Relaxed crystal structures

SrCaMnTiO6 (Pma2), relaxed in r2SCAN+U:
{"group": "Pma2", "cell": {"a": 5.401, "b": 5.431, "c": 7.605}, "sites": [["Sr", "2c", 0.25, 0.2466, 0], ["Ca", "2c", 0.25, 0.2539, 0.488], ["Mn", "2c", 0.25, 0.7519, 0.2488], ["Ti", "2c", 0.25, 0.7517, 0.7399], ["O", "2a", 0, 0, 0.2218], ["O", "2a", 0, 0, 0.7679], ["O", "2b", 0, 0.5, 0.2851], ["O", "2b", 0, 0.5, 0.7106], ["O", "2c", 0.25, 0.704, 0.0021], ["O", "2c", 0.25, 0.8141, 0.4901]]}

CaFe3Ti4O12 (Im-3), relaxed in HSE06:
{"group": "Im-3", "cell": {"a": 7.448}, "sites": [["Ca", "2a", 0, 0, 0], ["Fe", "6b", 0, 0.5, 0.5], ["Ti", "8c", 0.25, 0.25, 0.25], ["O", "24g", 0, 0.1889, 0.2982]]}

NaGdTiO4 (Pbcm), relaxed in r2SCAN+U:
{"group": "Pbcm", "cell": {"a": 12.58, "b": 5.362, "c": 5.26}, "sites": [["Na", "4d", 0.0845, 0.0002, 0.25], ["Gd", "4d", 0.3931, 0.0205, 0.25], ["Ti", "4d", 0.2336, 0.5073, 0.25], ["O", "4c", 0.257, 0.25, 0], ["O", "4c", 0.7173, 0.25, 0], ["O", "4d", 0.0956, 0.5405, 0.25], ["O", "4d", 0.4334, 0.4413, 0.25]]}

Li4Mn2Ti3V3O16 (P1), relaxed in r2SCAN+U:
{"group": "P1", "cell": {"a": 5.887, "b": 5.879, "c": 9.816, "alpha": 90.22, "beta": 90.18, "gamma": 120.17}, "sites": [["Li", "1a", 0, 0, 0], ["Li", "1a", 0.0092, -0.0102, 0.5026], ["Li", "1a", 0.3372, 0.6472, 0.1016], ["Li", "1a", 0.6706, 0.3162, 0.6005], ["Mn", "1a", 0.3502, 0.6736, 0.5016], ["Mn", "1a", 0.6885, 0.3334, 0.0008], ["Ti", "1a", 0.2087, 0.8589, 0.7917], ["Ti", "1a", 0.3537, 0.13, 0.2734], ["Ti", "1a", 0.82, 0.6536, 0.2805], ["V", "1a", 0.1472, 0.3297, 0.7785], ["V", "1a", 0.6695, 0.7961, 0.7793], ["V", "1a", 0.8741, 0.1867, 0.2911], ["O", "1a", 0.0125, -0.0038, 0.1827], ["O", "1a", 0.0099, 0.9872, 0.6851], ["O", "1a", 0.0412, 0.4901, 0.6691], ["O", "1a", 0.1539, 0.3081, 0.395], ["O", "1a", 0.1639, 0.8386, 0.3917], ["O", "1a", 0.3223, 0.1637, 0.8922], ["O", "1a", 0.3384, 0.6555, 0.8912], ["O", "1a", 0.4874, 0.9584, 0.6689], ["O", "1a", 0.5059, 0.5175, 0.6707], ["O", "1a", 0.5178, 0.47, 0.1719], ["O", "1a", 0.5319, 0.0163, 0.1713], ["O", "1a", 0.6726, 0.3268, 0.3897], ["O", "1a", 0.7002, 0.8416, 0.3917], ["O", "1a", 0.8402, 0.1366, 0.8849], ["O", "1a", 0.8635, 0.6857, 0.8917], ["O", "1a", 0.9767, 0.4789, 0.1714]]}

Li2MnTi3O8 (P31c), relaxed in r2SCAN+U:
{"group": "P31c", "cell": {"a": 5.931, "c": 9.82}, "sites": [["Li", "2a", 0, 0, 0], ["Li", "2b", "1/3", "2/3", 0.1045], ["Mn", "2b", "1/3", "2/3", 0.5014], ["Ti", "6c", 0.1384, 0.3367, 0.7819], ["O", "2a", 0, 0, 0.1829], ["O", "2b", "1/3", "2/3", 0.8891], ["O", "6c", 0.0296, 0.5163, 0.6714], ["O", "6c", 0.1537, 0.8436, 0.3915]]}

Sm2MnTiO6 (P21/c), relaxed in r2SCAN+U:
{"group": "P2_1/c", "cell": {"a": 5.429, "b": 5.737, "c": 9.486, "beta": 124.56}, "sites": [["Sm", "4e", 0.2307, 0.0645, 0.7482], ["Mn", "2a", 0, 0, 0], ["Ti", "2d", 0.5, 0, 0.5], ["O", "4e", 0.1539, 0.1846, 0.447], ["O", "4e", 0.2577, 0.7108, 0.4389], ["O", "4e", 0.3722, 0.0416, 0.2617]]}

Sm2MgTiO6 (P21/c), relaxed in r2SCAN+U:
{"group": "P2_1/c", "cell": {"a": 5.393, "b": 5.616, "c": 9.407, "beta": 124.85}, "sites": [["Sm", "4e", 0.2344, 0.0588, 0.749], ["Mg", "2a", 0, 0, 0], ["Ti", "2d", 0.5, 0, 0.5], ["O", "4e", 0.1581, 0.1944, 0.4503], ["O", "4e", 0.2538, 0.7092, 0.4466], ["O", "4e", 0.3546, 0.0319, 0.2565]]}
